Relaxed point defects in LaPd6Sn4 (P-6m2)

Each is one defect in a periodic cell, named by the atoms that it adds and removes. Nearby atoms may have rearranged, and its site needn't be the most stable one. Unless it was free, the lattice is the bulk crystal's, which may come from another functional.

One Sn vacancy (La6Pd36Sn23), relaxed in PBEsol:
65
Lattice="7.5809 0 -8.4236 -3.7905 6.5653 -8.4236 3.7905 6.5653 8.4236" pbc="T T T"
La 3.855 6.593 -12.662
Sn 1.515 7.865 -10.695
Pd 1.477 5.221 -10.634
Pd 3.724 9.258 -10.59
Sn 3.838 4.062 -10.491
Pd 6.144 5.255 -10.543
Sn 5.936 7.878 -10.445
Pd 0 7.125 -8.524
La 7.599 0.034 -8.377
Pd 5.212 3.049 -8.368
Sn 7.519 4.39 -8.377
La 3.559 6.7 -8.413
Pd 6.205 9.683 -8.391
Sn 0.204 4.487 -8.341
Pd 7.461 7.09 -8.303
Sn 3.781 10.769 -8.343
Sn 5.359 1.288 -6.313
Pd 7.628 2.639 -6.311
Sn 3.5 4.193 -6.344
Pd -1.396 5.252 -6.332
Pd 5.989 5.296 -6.318
Pd 1.439 6.11 -6.3
Sn -1.409 7.855 -6.311
Sn 5.7 8.004 -6.293
Pd 3.009 8.83 -6.336
Sn 7.646 10.594 -6.272
Pd 5.286 11.773 -6.316
Pd 3.779 0.339 -4.276
Pd 5.172 3.125 -4.334
Sn 7.539 4.424 -4.259
Sn 0.146 4.472 -4.294
Pd 7.547 7.094 -4.269
Sn 3.798 10.711 -4.295
Pd 2.298 2.916 -4.246
La 3.558 6.699 -4.223
Pd -1.505 9.64 -4.172
Pd 6.219 9.638 -4.16
Pd 9.176 9.615 -4.19
Pd -0.041 7.119 -4.075
Pd 1.411 9.569 -4.113
Pd 0.009 2.725 -2.151
Sn 3.727 4.051 -2.192
Sn 2.167 1.222 -2.14
Pd 6.102 5.183 -2.094
Pd 9.016 5.196 -2.062
Sn 5.983 7.776 -2.146
Sn 9.174 7.834 -2.107
Sn 0.025 10.644 -2.073
Pd 2.396 11.748 -2.107
Pd 1.426 5.278 -2.047
Pd 3.799 9.242 -2.003
Sn 1.528 7.887 -1.941
Pd 5.186 3.042 -0.138
Pd 6.134 9.492 -0.053
Pd 2.271 3.049 -0.041
La 3.8 6.496 0.026
Pd 7.633 6.942 -0.023
Pd 1.596 9.689 0.063
Sn 3.864 3.859 2.098
Pd 6.126 5.149 2.119
Pd 1.529 5.205 2.098
Sn 1.565 7.846 2.1
Sn 6.02 7.778 2.059
Pd 3.819 9.233 2.103
La 3.771 6.534 4.164
